Relaxed point defects in CaGe2O5 (P-1)

Each is one defect in a periodic cell, named by the atoms that it adds and removes. Nearby atoms may have rearranged, and its site needn't be the most stable one. Unless it was free, the lattice is the bulk crystal's, which may come from another functional.

One interstitial H atom (Ca22Ge44HO110, charge +1), loosely relaxed in r2SCAN:
177
Lattice="11.1987 3.394 4.9425 -0.8265 12.5424 -4.9826 -9.7468 -3.8905 9.9899" pbc="T T T"
O 1.661 12.734 -3.648
O -0.551 10.752 -3.041
Ge -0.978 8.925 -2.49
O 0.749 8.438 -2.128
O 4.357 12.448 -1.967
O -1.399 7.113 -1.934
O 2.126 10.502 -1.351
Ca 0.803 6.507 -0.906
O 2.887 7.931 -0.925
Ca -0.358 11.784 -0.875
Ge 3.002 11.985 -0.926
O -0.117 4.305 -0.712
O -1.262 9.609 -0.716
O -1.018 0.994 0.724
O -2.146 6.295 0.718
O 4.734 6.307 0.695
O 3.608 11.624 0.684
Ca 3.798 4.169 0.845
O 1.74 2.698 0.933
Ge 0.473 3.955 0.906
Ca -3.082 4.111 0.898
O 0.6 8.001 0.905
Ge -0.65 9.249 0.898
Ge 6.235 9.264 0.881
Ca -4.19 9.398 0.895
Ca 2.68 9.423 0.884
O 6.351 13.323 0.869
Ca 8.439 14.734 0.863
O 1.368 5.431 1.327
O 0.223 10.742 1.321
O 7.116 10.753 1.302
O -0.864 3.485 1.946
O -1.993 8.795 1.939
O 4.886 8.807 1.914
O -3.037 2.192 2.13
O -4.136 7.49 2.14
O 2.741 7.488 2.112
O 1.607 12.799 2.113
O 8.494 12.816 2.091
O 3.87 2.261 2.305
Ge -1.334 1.681 2.497
Ge 2.038 1.663 2.487
Ge -5.845 6.973 2.49
Ge -2.414 6.985 2.494
Ge 1.022 6.998 2.48
Ge 4.467 6.999 2.471
Ge 7.909 7.007 2.463
Ge 3.335 12.306 2.464
Ge 6.778 12.308 2.456
O -0.69 6.485 2.845
O 6.191 6.489 2.818
O 5.061 11.804 2.81
O 0.376 1.168 2.887
O -1.738 -0.132 3.042
O -2.837 5.172 3.046
O 4.034 5.16 3.026
O 2.919 10.495 3.018
O -3.955 10.47 3.059
H 3.994 2.649 3.206
O 0.698 8.546 3.639
O 7.573 8.554 3.621
O 6.428 13.856 3.616
O -5.07 3.225 3.667
O 1.841 3.233 3.652
O -6.19 8.524 3.662
Ge 9.586 4.737 4.043
O 8.335 5.987 4.037
Ge 8.451 10.046 4.043
O 7.202 11.296 4.029
Ge -3.074 -0.592 4.089
O -4.315 0.665 4.076
O 2.575 0.7 4.05
Ca -0.659 4.571 4.088
Ca 6.291 4.599 4.066
Ge -4.179 4.707 4.085
Ge 2.677 4.759 4.083
O -5.42 5.963 4.068
O 1.429 5.989 4.065
Ca -1.723 9.859 4.07
Ca 5.121 9.883 4.052
Ge -5.322 10.017 4.057
Ge 1.58 10.032 4.064
O 0.332 11.284 4.057
O 5.382 2.382 4.204
O 4.19 7.681 4.24
O 3.073 13.001 4.238
O -1.59 2.378 4.27
O -2.681 7.683 4.274
O -2.457 -0.947 5.702
O -3.575 4.357 5.703
O 3.296 4.36 5.681
O -4.785 9.651 5.705
O 2.195 9.674 5.676
O -6.588 0.757 5.916
O 0.281 0.763 5.893
Ge -7.835 2.01 5.907
Ge -0.967 2.017 5.879
Ge 5.931 2.029 5.865
Ca -4.506 2.166 5.891
Ca 2.317 2.189 5.906
O -7.696 6.083 5.916
O -0.831 6.063 5.894
O 6.034 6.079 5.866
Ge -8.952 7.323 5.913
Ge -2.063 7.325 5.887
Ge 4.794 7.336 5.859
Ca -5.608 7.433 5.87
Ca 1.242 7.494 5.876
O -1.947 11.351 5.891
O 4.928 11.386 5.862
Ge 3.684 12.639 5.852
O -5.819 -1.809 6.336
O -6.957 3.501 6.328
O -0.075 3.499 6.301
O 6.794 3.525 6.269
O -1.148 8.801 6.294
O 5.682 8.821 6.271
O -2.303 1.556 6.926
O 4.566 1.583 6.874
O -3.412 6.865 6.925
O 3.451 6.875 6.898
O 2.344 12.18 6.895
O -4.445 0.246 7.135
O -5.566 5.55 7.129
O 1.309 5.561 7.095
O 0.218 10.875 7.096
Ge 6.454 5.074 7.447
Ge -4.828 10.293 7.444
Ge -6.161 -0.254 7.487
Ge -2.718 -0.255 7.477
Ge 0.72 -0.249 7.469
Ge -7.284 5.05 7.489
Ge -3.839 5.048 7.477
Ge -0.402 5.054 7.469
Ge 3.028 5.068 7.462
Ge -1.469 10.346 7.462
Ge 1.935 10.366 7.452
O -0.994 -0.757 7.835
O -2.115 4.55 7.835
O 4.748 4.559 7.808
O -3.166 9.777 7.801
O 3.647 9.86 7.809
O -7.871 -0.759 7.862
O -4.262 3.238 8.032
O 2.608 3.255 8.02
O 1.507 8.559 8.017
O 0.392 1.304 8.631
O -0.725 6.609 8.634
O -6.488 1.297 8.657
Ca 4.809 2.649 9.046
O 0.021 4.045 9.046
Ca 3.701 7.947 9.047
O -1.062 9.353 9.047
Ca -7.818 -2.685 9.059
O -5.736 -1.27 9.084
Ca -2.057 2.628 9.066
Ge -5.611 2.793 9.066
Ge 1.266 2.794 9.061
Ca -3.133 7.891 9.086
Ge 0.17 8.088 9.059
O 2.76 5.761 9.233
O 1.661 11.072 9.235
O -2.99 0.43 9.258
O -4.111 5.738 9.253
O 1.88 2.434 10.673
O 0.763 7.733 10.677
Ca 0.965 0.246 10.843
Ge -2.358 0.068 10.859
O -2.265 4.121 10.878
Ca -0.182 5.544 10.858
O -1.5 1.557 11.297
O -3.711 -0.43 11.894
O 2.022 4.937 11.889
O -0.124 3.621 12.089
Ge 1.601 3.125 12.442
O 1.186 1.308 12.998
O -1.033 -0.649 13.603

One interstitial H atom (Ca22Ge44HO110, charge -1), loosely relaxed in r2SCAN:
177
Lattice="11.1987 3.394 4.9425 -0.8265 12.5424 -4.9826 -9.7468 -3.8905 9.9899" pbc="T T T"
O -0.552 10.737 -3.061
Ge -0.969 8.925 -2.503
Ge 4.769 14.227 -2.5
O 0.756 8.415 -2.141
O 4.341 12.42 -1.96
O -1.396 7.113 -1.945
O 2.132 10.471 -1.333
Ca 0.81 6.499 -0.906
O 2.887 7.902 -0.92
Ca -0.313 11.813 -0.91
Ge 3.005 11.964 -0.916
O -0.109 4.31 -0.72
O -1.22 9.635 -0.748
O -0.992 0.977 0.715
O -2.128 6.298 0.698
O 4.732 6.282 0.731
O 3.617 11.616 0.699
O 1.74 2.693 0.903
Ge 0.5 3.953 0.894
Ca -3.086 4.116 0.929
Ca 3.81 4.106 0.898
O 0.629 8.015 0.886
Ge -0.623 9.263 0.868
Ge 6.245 9.255 0.896
Ca -4.195 9.398 0.919
Ca 2.712 9.416 0.877
O 6.355 13.334 0.901
Ca 8.434 14.736 0.856
O 1.398 5.435 1.307
O 7.119 10.75 1.316
O 0.246 10.755 1.309
O -0.84 3.489 1.931
O -1.993 8.81 1.857
O 4.903 8.799 1.94
O -2.986 2.166 2.108
O 3.875 2.19 2.122
O 2.756 7.502 2.116
O 1.624 12.813 2.106
O 8.499 12.815 2.091
O -4.137 7.482 2.161
Ge -1.271 1.682 2.485
Ge 2.163 1.685 2.481
Ge -5.854 6.955 2.499
Ge -2.388 6.997 2.474
Ge 1.047 6.995 2.467
Ge 4.477 6.989 2.49
Ge 7.917 6.996 2.474
Ge 3.348 12.313 2.47
Ge 6.786 12.317 2.468
O 0.452 1.18 2.842
O -0.651 6.463 2.788
O 6.204 6.487 2.844
O 5.072 11.808 2.828
O -1.693 -0.133 3.049
O -2.809 5.175 2.991
O 4.054 5.179 3.049
O 2.933 10.496 3.019
O -3.948 10.477 3.057
O 0.696 8.556 3.616
O 7.579 8.557 3.618
O 6.452 13.864 3.632
O 1.834 3.242 3.65
O -4.932 3.31 3.693
O -6.183 8.523 3.669
Ge 9.584 4.727 4.046
O -5.527 5.904 4.032
O 8.347 5.991 4.048
Ge 8.457 10.047 4.035
O 0.36 11.304 4.048
O 7.213 11.303 4.039
Ge -3.041 -0.582 4.087
O -4.286 0.672 4.091
O 2.586 0.676 4.059
Ca -0.618 4.573 4.065
Ca 6.263 4.577 4.089
Ge 2.705 4.734 4.085
O 1.464 5.99 4.061
O -2.46 7.874 4.146
Ca -1.665 9.92 4.068
Ca 5.13 9.884 4.062
Ge -5.29 10.002 4.096
Ge 1.588 10.03 4.052
Ge -4.06 4.867 4.247
O 4.196 7.686 4.245
O 3.075 13.006 4.241
O -1.536 2.378 4.255
O 5.316 2.389 4.256
H -3.41 6.184 5.003
O -2.441 -0.949 5.703
O 3.317 4.371 5.699
O -4.702 9.631 5.716
O 2.169 9.653 5.667
O -3.609 4.149 5.837
Ge -2.211 7.234 5.794
O -6.603 0.731 5.922
O 0.301 0.778 5.883
Ge -7.839 1.995 5.903
Ge -0.961 2.023 5.88
Ca -4.557 2.138 5.901
Ge 5.939 2.051 5.872
Ca 2.379 2.188 5.868
O -7.707 6.043 5.913
O -0.867 6.052 5.892
O 6.05 6.101 5.886
Ge -8.953 7.297 5.89
Ge 4.797 7.345 5.866
Ca -5.614 7.424 5.884
Ca 1.158 7.49 5.868
O -1.968 11.351 5.895
O 4.918 11.389 5.868
Ge 3.667 12.634 5.859
O 5.666 8.849 6.233
O -5.826 -1.817 6.33
O -6.948 3.472 6.334
O -0.076 3.503 6.313
O 6.793 3.542 6.308
O -1.284 8.733 6.327
O -8.08 8.786 6.321
O -2.295 1.548 6.925
O 4.592 1.582 6.905
O 3.447 6.889 6.898
O 2.311 12.171 6.885
O -4.444 0.226 7.134
O -5.562 5.524 7.131
O 1.305 5.562 7.091
O -3.389 6.863 7.086
O 0.167 10.823 7.074
Ge -1.546 10.291 7.445
Ge 1.895 10.351 7.442
Ge -6.155 -0.277 7.502
Ge -2.712 -0.257 7.479
Ge 0.737 -0.232 7.452
Ge -7.277 5.026 7.489
Ge -3.83 5.014 7.515
Ge -0.413 5.062 7.469
Ge 3.037 5.083 7.463
Ge 6.492 5.155 7.502
O -0.976 -0.73 7.821
O 3.612 9.871 7.787
O -7.867 -0.784 7.866
O -2.102 4.543 7.901
O 4.771 4.627 7.859
O -3.263 9.855 7.874
O 2.634 3.26 8.018
O 1.48 8.542 8.004
O -4.247 3.204 8.108
O 0.409 1.306 8.628
O -6.49 1.272 8.666
O -0.712 6.582 8.665
Ca 4.84 2.658 9.037
Ca 3.73 7.942 9.032
Ca -7.795 -2.706 9.083
O -5.716 -1.288 9.075
Ca -2.036 2.61 9.075
Ge -5.612 2.759 9.105
Ge 1.289 2.793 9.056
O 0.047 4.041 9.05
Ca -3.181 7.922 9.102
Ge 0.145 8.084 9.052
O -1.103 9.334 9.052
O 2.744 5.762 9.238
O 1.632 11.052 9.219
O -2.98 0.427 9.26
O -4.15 5.71 9.291
O 1.883 2.418 10.673
O 0.756 7.734 10.669
Ge -2.384 0.064 10.879
Ca 0.934 0.233 10.86
O -2.256 4.112 10.888
Ca -0.177 5.535 10.852
O -1.497 1.549 11.3
O -3.731 -0.39 11.916
O 2.022 4.925 11.89
O -0.117 3.611 12.089
Ge 1.608 3.111 12.445
O 1.184 1.301 12.999
O -1.032 -0.652 13.605

One interstitial H atom (Ca22Ge44HO110, atomic moments summing to 0.7 μB), relaxed in r2SCAN:
177
Lattice="11.1987 3.394 4.9425 -0.8265 12.5424 -4.9826 -9.7468 -3.8905 9.9899" pbc="T T T"
O -0.561 10.733 -3.047
Ge -0.977 8.919 -2.496
O 0.748 8.421 -2.136
O 4.351 12.419 -1.963
O -1.398 7.106 -1.948
O 2.135 10.474 -1.341
Ca 0.812 6.498 -0.91
O 2.894 7.913 -0.929
Ca -0.318 11.8 -0.904
Ge 3.009 11.965 -0.919
O -0.116 4.308 -0.723
O -1.25 9.609 -0.721
O -0.998 0.98 0.714
O -2.141 6.283 0.691
O 4.74 6.296 0.701
O 3.615 11.607 0.696
O 1.737 2.695 0.903
Ge 0.491 3.948 0.891
Ca -3.072 4.086 0.899
Ca 3.813 4.109 0.882
O 0.606 7.999 0.899
Ge -0.641 9.249 0.892
Ge 6.238 9.261 0.878
Ca -4.199 9.392 0.916
Ca 2.689 9.413 0.878
O 6.352 13.326 0.894
Ca 8.429 14.735 0.87
O 1.372 5.436 1.313
O 0.23 10.739 1.32
O 7.11 10.753 1.305
O -0.85 3.488 1.932
O -1.988 8.78 1.929
O 4.892 8.803 1.915
O -2.991 2.162 2.116
O 3.877 2.188 2.112
O 2.747 7.494 2.112
O 1.614 12.797 2.11
O 8.494 12.81 2.096
O -4.136 7.476 2.192
Ge -2.394 6.957 2.442
Ge -1.271 1.675 2.488
Ge 2.164 1.684 2.478
Ge -5.877 6.964 2.483
Ge 1.036 6.985 2.473
Ge 4.473 6.99 2.47
Ge 7.912 6.999 2.455
Ge 3.34 12.302 2.468
Ge 6.779 12.309 2.466
O 0.452 1.173 2.843
O -0.679 6.472 2.829
O 6.198 6.49 2.825
O 5.064 11.801 2.826
O -2.828 5.156 3.004
O 4.05 5.179 3.028
O 2.916 10.488 3.02
O -1.695 -0.137 3.052
O -3.959 10.468 3.054
O 1.829 3.234 3.643
O 8.697 3.254 3.628
O 0.69 8.536 3.632
O 7.571 8.549 3.609
O 6.449 13.853 3.63
O -4.992 3.251 3.676
O -6.192 8.517 3.663
Ge 9.587 4.739 4.045
O -5.577 5.882 4.022
O 8.339 5.989 4.032
Ge 8.448 10.037 4.019
O 7.206 11.291 4.041
Ge -3.042 -0.595 4.089
O -4.286 0.659 4.083
O 2.589 0.673 4.056
Ca -0.626 4.561 4.074
Ca 6.255 4.577 4.068
Ge 2.706 4.723 4.067
Ge -4.161 4.791 4.138
O 1.457 5.974 4.052
Ca -1.745 9.884 4.077
Ca 5.116 9.877 4.051
Ge -5.31 10.005 4.086
Ge 1.566 10.028 4.052
O 0.321 11.282 4.052
O 5.332 2.383 4.243
O 4.192 7.679 4.24
O 3.069 12.997 4.24
O -1.542 2.372 4.259
O -2.612 7.688 4.286
H -3.649 6.545 4.634
O -2.442 -0.96 5.706
O -3.565 4.303 5.741
O 3.315 4.366 5.683
O -4.706 9.636 5.7
O 2.157 9.676 5.67
O -6.583 0.743 5.909
O 0.299 0.761 5.885
Ge -7.828 1.996 5.901
Ge -0.949 2.014 5.878
Ge 5.933 2.038 5.863
Ca -4.509 2.168 5.878
Ca 2.38 2.176 5.864
O -7.719 6.05 5.916
O -0.818 6.062 5.895
O 6.057 6.09 5.876
Ge -8.966 7.302 5.901
Ge -2.043 7.329 5.945
Ge 4.807 7.337 5.857
Ca -5.661 7.451 5.881
Ca 1.268 7.477 5.861
O -1.967 11.363 5.891
O 4.926 11.392 5.863
Ge 3.67 12.639 5.857
O 5.67 8.844 6.238
O -5.819 -1.813 6.322
O -6.954 3.487 6.324
O -0.067 3.501 6.302
O 6.804 3.526 6.291
O -8.075 8.784 6.322
O -1.172 8.823 6.316
O -2.292 1.552 6.915
O 4.586 1.572 6.896
O 3.461 6.878 6.896
O 2.319 12.186 6.889
O -3.395 6.867 6.968
O -4.44 0.242 7.119
O -5.561 5.54 7.114
O 1.32 5.559 7.099
O 0.169 10.885 7.106
Ge 1.886 10.374 7.444
Ge -6.153 -0.265 7.486
Ge -2.717 -0.258 7.474
Ge 0.726 -0.247 7.46
Ge -7.28 5.033 7.485
Ge -3.834 5.034 7.487
Ge -0.391 5.046 7.47
Ge 3.046 5.061 7.456
Ge 6.491 5.097 7.468
Ge -4.972 10.34 7.475
Ge -1.538 10.366 7.477
O -0.989 -0.754 7.827
O -2.104 4.547 7.85
O 4.773 4.585 7.826
O -3.247 9.838 7.828
O 3.598 9.873 7.778
O -7.867 -0.774 7.852
O -4.257 3.226 8.047
O 2.629 3.246 8.008
O 1.467 8.557 8
O -6.488 1.282 8.65
O 0.4 1.303 8.622
O -0.736 6.605 8.624
Ca 4.837 2.647 9.037
Ge 1.285 2.787 9.048
O 0.039 4.039 9.042
Ca 3.652 7.946 9.038
Ge 0.134 8.096 9.049
O -1.113 9.348 9.049
Ca -7.806 -2.695 9.081
O -5.725 -1.28 9.061
Ca -2.048 2.62 9.061
Ge -5.607 2.768 9.075
Ca -3.201 7.931 9.089
O -2.986 0.433 9.247
O 2.759 5.745 9.23
O 1.627 11.056 9.229
O -4.12 5.731 9.255
O 1.883 2.427 10.665
O 0.748 7.736 10.662
Ca 0.941 0.247 10.843
Ca -0.177 5.538 10.844
Ge -2.386 0.074 10.864
O -2.26 4.121 10.871
O -1.502 1.56 11.284
O -3.728 -0.389 11.903
O 2.025 4.931 11.882
O -0.12 3.618 12.081
Ge 1.606 3.119 12.437
O 1.183 1.308 12.993
